Relaxed structures from a DFT study of the aqueous cleavage of the Al-F bond of [AlF(H2O)4-F]⁺ by F⁻; 3 further explicit waters

They can include metastable forms and fragments. Learned potentials proposed many of the starting structures.

The reactants' complex (1 Al, 3 F, 14 H and 7 O atoms, singlet), relaxed in B3LYP-D4 in a continuum of water:
25
pbc="F F F"
O -0.155 1.378 -0.395
Al 0.644 -0.261 -1.009
O -1.045 -0.771 -1.854
O 2.33 0.15 -0.122
O 1.468 -1.95 -1.679
F 0.16 -1.16 0.423
F 1.193 0.496 -2.487
F -0.372 1.954 1.991
O -3.138 -0.262 -0.346
O -1.806 -0.279 2.039
O 2.04 1.065 2.311
H -0.245 1.643 0.6
H 0.085 2.173 -0.894
H -1.88 -0.598 -1.311
H -1.197 -0.387 -2.732
H 2.915 0.76 -0.597
H 2.26 0.489 0.831
H 1.116 -2.786 -1.331
H 1.541 -2.059 -2.641
H -3.804 -0.966 -0.33
H -2.755 -0.24 0.571
H -1.391 0.613 2.144
H -1.098 -0.765 1.564
H 1.102 1.412 2.286
H 2.036 0.351 2.967

The products' complex (1 Al, 3 F, 14 H and 7 O atoms, singlet), relaxed in B3LYP-D4 in a continuum of water:
25
pbc="F F F"
O -1.169 -0.573 0.304
Al -0.776 1.293 0.652
O 0.047 0.845 2.377
O -1.517 1.635 -1.137
O 0.987 0.942 -0.114
F -0.314 2.987 0.774
F 0.506 -2.421 0.347
F -2.348 1.442 1.43
O 1.326 -1.142 -1.705
O -0.758 0.009 -3.067
O 1.665 -1.218 2.331
H -0.498 -1.343 0.345
H 2.206 -1.381 -2.03
H 0.67 0.05 2.411
H -0.594 0.729 3.096
H -1.253 1.015 -1.886
H -1.365 2.539 -1.455
H 1.176 0.207 -0.768
H 1.449 1.736 -0.423
H -1.987 -0.875 0.728
H 1.096 -1.781 -0.968
H -1.435 -0.648 -3.29
H -0.014 -0.505 -2.672
H 1.27 -1.767 1.597
H 1.63 -1.775 3.124

An intermediate (1 Al, 3 F, 14 H and 7 O atoms, singlet), relaxed in B3LYP-D4 in a continuum of water:
25
pbc="F F F"
O 0.931 0.373 -0.919
Al -1.018 0.329 -1.432
O 0.114 -1.57 1.921
O -0.744 -1.559 -1.943
O -1.181 2.201 -0.833
F -1.327 -0.195 0.244
F -2.72 0.267 -1.905
F -0.445 0.861 -3.018
O 1.613 0.678 1.677
O -0.047 2.855 1.459
O 0.711 -3.063 -0.313
H 1.236 0.529 0.014
H 1.482 0.921 -1.497
H -0.37 -1.896 2.694
H -0.542 -1.073 1.367
H -0.397 -1.675 -2.842
H -0.188 -2.145 -1.345
H -0.761 2.462 0.044
H -0.896 2.859 -1.486
H 1.206 -0.168 1.986
H 2.541 0.663 1.955
H -0.681 2.883 2.192
H 0.56 2.106 1.665
H 0.386 -3.974 -0.26
H 0.536 -2.67 0.576

A reactant or product on its own (1 Al, 2 F, 8 H and 4 O atoms, charge +1, singlet), relaxed in B3LYP-D4 in a continuum of water:
15
pbc="F F F"
O -1.404 0.557 1.131
Al 0.103 -0.051 0.023
O -0.809 0.549 -1.615
O 1.627 -0.667 -1.054
O 1.039 -0.669 1.635
F 0.853 1.502 0.184
F -0.631 -1.612 -0.135
H -1.583 1.51 1.19
H -2.264 0.114 1.035
H -0.953 1.501 -1.746
H -1.63 0.101 -1.88
H 1.497 -1.423 -1.65
H 2.15 -0.01 -1.542
H 0.65 -1.395 2.151
H 1.355 -0.006 2.272

A reactant or product on its own (1 F, 6 H and 3 O atoms, charge -1, singlet), relaxed in B3LYP-D4 in a continuum of water:
10
pbc="F F F"
O -2.418 0.638 0.37
O 1.922 1.5 0.899
O 0.654 -2.271 -1.156
F 0.05 -0.008 -0.059
H -2.844 0.672 -0.499
H -1.469 0.386 0.18
H 1.184 0.938 0.525
H 1.575 2.404 0.886
H 0.425 -1.404 -0.713
H 0.921 -2.856 -0.433
